Relaxed structures from a DFT study of an O vacancy near the interface of SiO2 on Si0.75Ge0.25(001) strained to Si

They can include metastable forms and reference structures, such as a clean host or a free molecule. Learned potentials proposed many of the starting structures, and made any amorphous part.

A reaction's end (Ge20H8O68Si113), relaxed in HSE06:
209
Lattice="10.8886 0 0 0 10.8886 0 0.5327 0.1803 30.2467" pbc="T T T"
O 2.861 8.229 0.232
O 8.378 2.765 0.325
Si 4.413 4.177 0.727
Si 1.709 7.141 0.688
Si 3.964 9.359 0.717
Si 1.321 1.286 0.759
Si 7.279 1.653 0.849
Si 7.502 7.416 0.799
Si 9.191 9.15 0.768
Si 9.517 3.8 0.921
Si 2.837 5.457 1.939
Si 2.844 0.059 2.047
Si 8.369 5.56 2.003
Si 0.123 8.245 2.015
Si 5.624 8.226 1.983
Si 5.704 2.828 2.127
Si 8.317 10.885 2.12
Si 0.087 2.596 2.247
Si 4.243 6.812 3.312
Si 4.242 1.434 3.371
Si 1.528 4.082 3.369
Si 7.04 4.199 3.442
Si 9.732 6.839 3.412
Si 1.491 9.576 3.403
Si 6.888 9.577 3.433
Si 9.631 1.285 3.569
Si 2.895 8.192 4.693
Si 8.321 8.211 4.733
Ge 5.533 0.038 4.812
Si 2.902 2.779 4.751
Si 8.332 2.776 4.808
Ge 0.158 5.424 4.787
Ge 5.564 5.476 4.785
Ge 0.138 10.832 4.889
Ge 1.54 1.412 6.176
Ge 6.95 1.423 6.195
Si 4.216 4.095 6.181
Si 9.681 4.073 6.202
Ge 1.558 6.841 6.151
Ge 6.97 6.867 6.171
Si 4.177 9.518 6.164
Si 9.624 9.483 6.221
Si 8.317 5.44 7.53
Si 5.559 8.208 7.544
Si 11.016 8.152 7.543
Si 2.86 10.881 7.545
Si 0.14 2.735 7.572
Si 5.561 2.762 7.561
Si 2.885 5.451 7.555
Si 8.304 10.892 7.56
Si 4.197 1.386 8.877
Si 9.65 1.373 8.916
Si 1.528 4.071 8.9
Si 6.963 4.087 8.893
Si 4.217 6.835 8.909
Si 9.66 6.793 8.887
Si 1.489 9.514 8.881
Si 6.929 9.541 8.904
Si 8.301 8.159 10.219
Si 2.887 2.733 10.27
Si 8.304 2.744 10.275
Ge 5.578 5.43 10.276
Ge 11.004 5.397 10.263
Si 2.852 8.196 10.259
Ge 5.532 10.91 10.267
Ge 11.001 10.852 10.283
Ge 1.514 6.785 11.649
Si 9.606 9.468 11.634
Ge 1.533 1.358 11.666
Ge 6.903 1.416 11.686
Si 9.655 4.049 11.684
Si 4.227 4.059 11.679
Ge 6.976 6.815 11.678
Si 4.16 9.56 11.658
Si 11.024 2.697 13.021
Si 2.899 5.415 13.03
Si 10.941 8.089 12.985
Si 5.535 8.212 12.954
Si 8.237 10.824 12.962
Si 5.538 2.764 13.139
Si 8.328 5.404 13.067
Si 2.852 10.881 13.111
Si 9.608 1.281 14.252
Si 4.228 6.876 14.325
Si 1.42 9.411 14.297
Si 6.869 9.51 14.347
Si 1.543 4.032 14.355
Si 9.643 6.771 14.448
Si 4.18 1.391 14.518
Si 6.974 4.109 14.477
Si 10.89 10.716 15.566
Si 8.362 2.632 15.701
Si 2.794 8.138 15.694
Si 8.247 8.198 15.702
Ge 11.084 5.378 15.759
Ge 5.719 5.713 15.757
Ge 5.567 10.861 15.835
Si 3.005 2.941 15.877
O 1.075 0.783 16.346
Si 10.108 3.573 16.936
Si 4.17 4.568 17.009
Si 9.39 9.696 17.026
Si 7.273 1.085 17.083
Si 1.789 6.535 17.086
Si 3.969 9.584 17.082
Ge 6.88 7.169 17.341
Si 0.826 1.963 17.423
O 2.326 2.584 17.381
O 3.004 5.569 17.601
O 8.358 10.85 17.584
H 3.053 10.529 17.773
O 4.966 3.888 18.251
H 9.804 3.968 18.323
O 9.956 8.889 18.334
O 6.688 1.862 18.386
O 1.05 7.135 18.405
Si 5.355 8.547 18.608
O 7.576 4.311 18.696
O 0.338 1.265 18.794
Si 6.305 3.327 18.945
Si 7.944 5.877 19.025
O 9.509 6.361 19.119
Si 10.569 7.604 19.11
O 5.999 9.826 19.433
O 4.76 7.557 19.776
Si 10.967 1.239 20.381
O 5.929 3.171 20.499
O 7.315 6.028 20.493
O 10.97 8.089 20.601
O 9.381 1.218 20.763
O 4.707 0.854 20.887
Si 5.673 10.452 20.898
O 0.697 10.724 20.927
O 0.76 2.566 20.967
O 3.343 3.044 21.157
Si 4.796 2.4 21.36
Si 4.61 7.729 21.388
O 7.055 10.953 21.547
Si 10.896 9.396 21.553
O 1.654 4.969 21.685
O 4.92 9.286 21.742
Si 8.614 0.262 21.837
Si 1.889 3.353 21.801
O 3.1 7.292 21.773
O 9.321 9.698 21.787
Si 7.07 6.047 22.082
O 5.656 6.833 22.236
Si 2.37 6.103 22.593
H 8.211 6.768 22.625
O 6.986 4.603 22.824
O 5.278 2.553 22.897
O 0.72 9.122 22.967
O 8.792 0.891 23.305
O 1.737 2.795 23.305
O 3.534 5.321 23.396
O 1.327 6.704 23.666
Si 6.242 3.516 23.771
H 2.129 3.26 24.047
Si 0.621 8.063 24.178
H 7.463 7.31 24.454
O 9.964 7.768 24.502
O 7.263 2.577 24.59
Si 8.16 1.244 24.739
O 5.377 4.312 24.883
Si 4.013 5.161 24.917
Si 8.63 7.407 25.321
O 7.298 10.856 25.269
O 1.339 8.634 25.493
O 2.813 4.307 25.603
O 4.237 6.608 25.581
O 9.381 1.57 25.74
O 8.845 5.948 26
O 5.683 8.825 26.041
H 2.785 10.649 25.984
Si 7.042 9.671 26.349
O 0.787 2.796 26.393
O 8.283 8.618 26.361
Si 2.166 9.472 26.605
Si 4.672 7.719 26.675
Si 10.21 2.305 26.901
Si 2.043 3.684 26.875
O 3.342 8.491 27.183
O 9.415 3.655 27.345
Si 9 5.221 27.429
O 3.077 2.738 27.667
O 5.25 4.252 27.729
O 1.587 4.907 27.811
O 1.155 9.968 27.773
O 6.925 10.355 27.798
O 5.435 6.909 27.861
O 10.425 1.205 28.078
O 5.312 1.549 28.061
O 7.59 5.34 28.188
O 10.141 6.066 28.225
Si 4.529 2.928 28.336
Si 6.014 5.509 28.432
Si 6.114 0.375 28.839
Si 11.096 10.793 28.794
Si 0.626 5.569 28.918
O 9.987 9.793 29.44
O 1.457 6.764 29.603
H 7.739 7.362 29.616
O 5.093 10.307 29.646
O 7.176 1.099 29.796
O 4.402 3.217 29.921
O 11.077 4.443 29.983
O 5.754 5.443 30.033
O 1.044 0.382 30.085
H 2.41 2.445 30.078

A reaction's end (Ge20H6O68Si113), relaxed in HSE06:
207
Lattice="10.8886 0 0 0 10.8886 0 0.5327 0.1803 30.2467" pbc="T T T"
O 2.811 8.169 0.133
O 8.305 2.687 0.248
Si 4.414 4.101 0.605
Si 1.646 7.076 0.567
Si 3.94 9.286 0.6
Si 1.284 1.257 0.698
Si 7.237 1.526 0.733
Si 9.415 3.765 0.82
Si 7.46 7.358 0.779
Si 9.145 9.091 0.758
Si 2.82 5.401 1.822
Si 5.579 8.186 1.938
Si 2.829 10.897 1.949
Si 5.679 2.743 2.028
Si 8.318 5.502 1.983
Si 0.101 8.179 1.958
Si 0.046 2.601 2.148
Si 8.285 10.835 2.093
Si 4.202 6.759 3.249
Si 4.211 1.383 3.307
Si 1.507 4.057 3.297
Si 1.478 9.53 3.332
Si 6.992 4.121 3.39
Si 9.705 6.789 3.374
Si 6.851 9.534 3.403
Si 9.615 1.273 3.501
Si 2.878 8.157 4.65
Si 2.879 2.746 4.695
Ge 5.533 5.429 4.735
Si 8.302 8.175 4.703
Si 8.317 2.743 4.773
Ge 0.153 5.396 4.753
Ge 0.129 10.81 4.823
Ge 5.509 10.901 4.782
Ge 1.525 1.383 6.143
Ge 1.545 6.821 6.13
Ge 6.95 6.824 6.139
Si 4.16 9.487 6.138
Ge 6.938 1.397 6.173
Si 9.67 4.047 6.174
Si 4.192 4.063 6.152
Si 9.617 9.468 6.183
Si 5.557 2.75 7.547
Si 2.881 5.435 7.542
Si 8.315 5.419 7.519
Si 11.013 8.147 7.528
Si 5.553 8.184 7.527
Si 2.853 10.863 7.53
Si 8.304 10.876 7.545
Si 0.135 2.716 7.556
Si 4.196 1.373 8.87
Si 9.648 1.363 8.919
Si 1.525 4.06 8.895
Si 6.962 4.075 8.902
Si 4.215 6.822 8.913
Si 9.662 6.785 8.88
Si 1.488 9.506 8.889
Si 6.929 9.525 8.895
Si 8.311 8.157 10.222
Si 2.898 2.734 10.272
Si 8.313 2.741 10.298
Ge 5.589 5.434 10.298
Ge 11.02 5.403 10.275
Si 2.864 8.197 10.28
Ge 5.54 10.906 10.273
Ge 11.008 10.855 10.301
Ge 1.552 1.366 11.686
Ge 6.905 1.411 11.717
Si 4.234 4.059 11.703
Si 9.671 4.063 11.71
Ge 1.531 6.79 11.688
Ge 6.992 6.833 11.707
Si 9.609 9.466 11.655
Si 4.179 9.565 11.691
Si 10.956 8.109 13.025
Si 5.573 8.242 13.012
Si 8.238 10.813 13.001
Si 11.06 2.722 13.051
Si 2.939 5.432 13.081
Si 8.354 5.434 13.105
Si 2.88 10.904 13.149
Si 5.55 2.779 13.181
Si 9.629 1.287 14.245
Si 1.445 9.434 14.337
Si 1.579 4.057 14.416
Si 4.295 6.889 14.391
Si 6.994 4.142 14.512
Si 9.661 6.806 14.513
Si 6.889 9.528 14.458
Si 4.201 1.413 14.59
Si 10.916 10.763 15.593
Si 8.396 2.65 15.687
Si 2.832 8.156 15.723
Ge 11.114 5.413 15.818
Si 8.284 8.219 15.831
Ge 5.81 5.76 15.873
Si 3.045 2.982 15.965
Ge 5.591 10.912 15.956
O 1.079 0.903 16.315
Si 10.084 3.626 16.976
Si 4.24 4.615 17.101
Si 1.835 6.572 17.137
Si 9.434 9.772 17.099
Si 7.328 1.19 17.17
Si 3.981 9.577 17.158
Si 0.821 2.02 17.458
O 2.326 2.638 17.455
Ge 6.987 7.187 17.575
O 3.054 5.613 17.665
O 8.395 10.927 17.657
H 3.039 10.501 17.845
H 9.613 4.022 18.315
O 5.081 4.022 18.364
O 1.118 7.218 18.448
O 10.02 8.977 18.408
O 6.879 2.085 18.46
Si 5.388 8.565 18.698
O 0.338 1.227 18.784
Si 6.374 3.462 19.146
Si 10.673 7.719 19.198
O 7.589 4.538 19.27
O 9.63 6.474 19.312
Si 8.055 6.082 19.534
O 5.937 9.913 19.48
O 4.947 7.544 19.921
Si 10.96 1.326 20.37
O 5.872 3.155 20.631
O 11.125 8.254 20.655
O 9.376 1.295 20.751
O 0.713 2.722 20.827
O 4.649 0.859 21.02
Si 5.665 10.501 20.966
O 0.735 10.892 21.047
O 7.826 6.381 21.138
O 3.283 3.042 21.259
O 7.069 0.133 21.536
Si 4.732 2.407 21.48
Si 4.715 7.753 21.52
O 1.659 5.078 21.564
Si 10.955 9.533 21.627
Si 8.621 0.345 21.832
Si 1.801 3.457 21.754
O 3.184 7.334 21.819
O 9.363 9.795 21.809
O 5.004 9.314 21.85
Si 2.384 6.138 22.547
O 5.702 6.888 22.468
Si 7.179 6.218 22.644
O 5.234 2.579 23.008
O 7.02 4.629 23
O 0.734 9.213 23.055
O 1.458 2.953 23.245
O 8.746 0.997 23.295
O 3.474 5.247 23.346
O 1.346 6.734 23.621
Si 6.209 3.53 23.882
H 1.901 3.328 24.01
Si 0.52 8.022 24.127
O 9.853 7.622 24.154
Si 8.068 1.204 24.737
O 7.194 2.564 24.716
Si 8.416 7.092 24.658
O 5.301 4.349 24.94
Si 3.886 5.107 24.889
O 7.142 10.799 25.105
O 2.698 4.205 25.534
O 4 6.569 25.539
O 8.672 5.791 25.632
O 7.798 8.296 25.603
O 1.022 8.489 25.578
O 9.288 1.403 25.776
H 2.601 10.454 25.845
O 5.34 8.847 25.966
Si 6.821 9.521 26.061
O 0.727 2.678 26.405
Si 4.448 7.663 26.641
Si 1.955 9.362 26.582
Si 2.011 3.553 26.845
Si 10.115 2.24 26.875
Si 8.931 5.209 27.126
O 9.305 3.623 27.159
O 3.105 8.373 27.201
O 3.12 2.616 27.55
O 5.3 4.13 27.64
O 6.924 10.136 27.578
O 1.021 9.992 27.742
O 1.606 4.76 27.826
O 10.168 6.023 27.825
O 5.295 6.827 27.757
O 5.366 1.417 27.962
O 7.566 5.436 27.961
O 10.3 1.218 28.126
Si 4.573 2.801 28.231
Si 5.991 5.456 28.292
Si 6.168 0.188 28.673
Si 0.532 5.537 28.745
Si 10.981 10.786 28.795
O 9.895 9.756 29.427
O 1.338 6.728 29.491
O 5.129 10.147 29.504
H 7.725 7.289 29.591
O 7.23 0.893 29.665
O 4.418 3.112 29.815
O 10.829 4.491 29.812
O 5.775 5.352 29.902
H 2.373 2.38 29.973
O 0.954 0.346 30.081
